Relaxed structures: Pm-3m NdCd(110) on Im-3m W(110)

2 cells of NdCd(110) on 6 of W(110), with [1-10] along [1-1-1]; the film is strained by +1.2% and +1.2% in the plane and −1.1% along its normal. The learned potential PET-MAD placed the film on the substrate, for up to three pairs of terminations. DFT then relaxed up to 6 Å on each side of the interface, with the rest of the substrate held and the rest of the film rigid, and the same atoms of each slab alone.

The interface (10 Cd, 10 Nd and 36 W atoms), relaxed in r2SCAN+rVV10:
56
Lattice="-5.4713 0 0 0 -7.7376 0 0 0 38.4" pbc="T T F"
W -4.559 -6.445 6.864
W -1.823 -6.445 6.864
W -5.47 -3.866 6.864
W -2.735 -3.866 6.864
W -3.647 -1.287 6.864
W -0.911 -1.287 6.864
W -5.47 -7.736 9.015
W -2.734 -7.736 9.015
W -3.646 -5.157 9.015
W -0.911 -5.157 9.015
W -4.558 -2.578 9.015
W -1.823 -2.578 9.015
W -4.559 -6.448 11.243
W -1.824 -6.448 11.243
W -2.736 -3.869 11.243
W 0 -3.869 11.243
W -3.647 -1.29 11.243
W -0.912 -1.29 11.243
W -3.649 -5.158 13.472
W -0.914 -5.16 13.472
W -4.557 -2.579 13.477
W -1.819 -2.576 13.475
W -2.738 0 13.479
W -0.002 -0.001 13.477
W -4.571 -6.453 15.711
W -1.817 -6.454 15.72
W -2.724 -3.867 15.711
W -0.005 -3.86 15.721
W -3.646 -1.287 15.71
W -0.916 -1.289 15.715
W -3.626 -5.14 17.811
W -5.425 -7.734 17.928
W -2.719 -7.715 17.939
W -4.608 -2.619 17.906
W -1.873 -2.572 17.936
W -0.904 -5.168 18.003
Cd -1.169 -7.155 20.468
Cd -1.011 -3.521 20.516
Nd -3.825 -1.458 20.531
Nd -3.861 -5.422 20.613
Nd -1.236 -5.331 23.221
Nd -1.255 -1.462 23.189
Cd -4.003 -7.32 23.328
Cd -4.034 -3.378 23.268
Cd -1.175 -7.285 25.922
Nd -3.911 -5.351 25.922
Cd -1.175 -3.416 25.922
Nd -3.911 -1.482 25.922
Nd -1.18 -5.356 28.613
Nd -1.18 -1.487 28.613
Cd -3.913 -7.281 28.873
Cd -3.913 -3.412 28.873
Cd -1.172 -7.285 31.298
Cd -1.172 -3.416 31.298
Nd -3.907 -5.348 31.539
Nd -3.907 -1.479 31.539

The strained slab of Pm-3m NdCd(110) alone (10 Cd and 10 Nd atoms), relaxed in r2SCAN+rVV10:
20
Lattice="-5.4713 0 0 0 -7.7376 0 0 0 25.6" pbc="T T F"
Cd -1.498 -7.12 7.466
Nd -4.233 -5.185 7.543
Cd -1.498 -3.251 7.466
Nd -4.233 -1.317 7.543
Cd -4.232 -7.12 10.126
Nd -1.496 -5.186 10.076
Cd -4.232 -3.251 10.126
Nd -1.496 -1.317 10.076
Cd -1.498 -7.12 12.791
Nd -4.234 -5.185 12.791
Cd -1.498 -3.251 12.791
Nd -4.234 -1.316 12.791
Nd -1.503 -5.19 15.483
Nd -1.503 -1.321 15.483
Cd -4.236 -7.115 15.742
Cd -4.236 -3.246 15.742
Cd -1.495 -7.119 18.168
Cd -1.495 -3.25 18.168
Nd -4.23 -5.182 18.408
Nd -4.23 -1.313 18.408
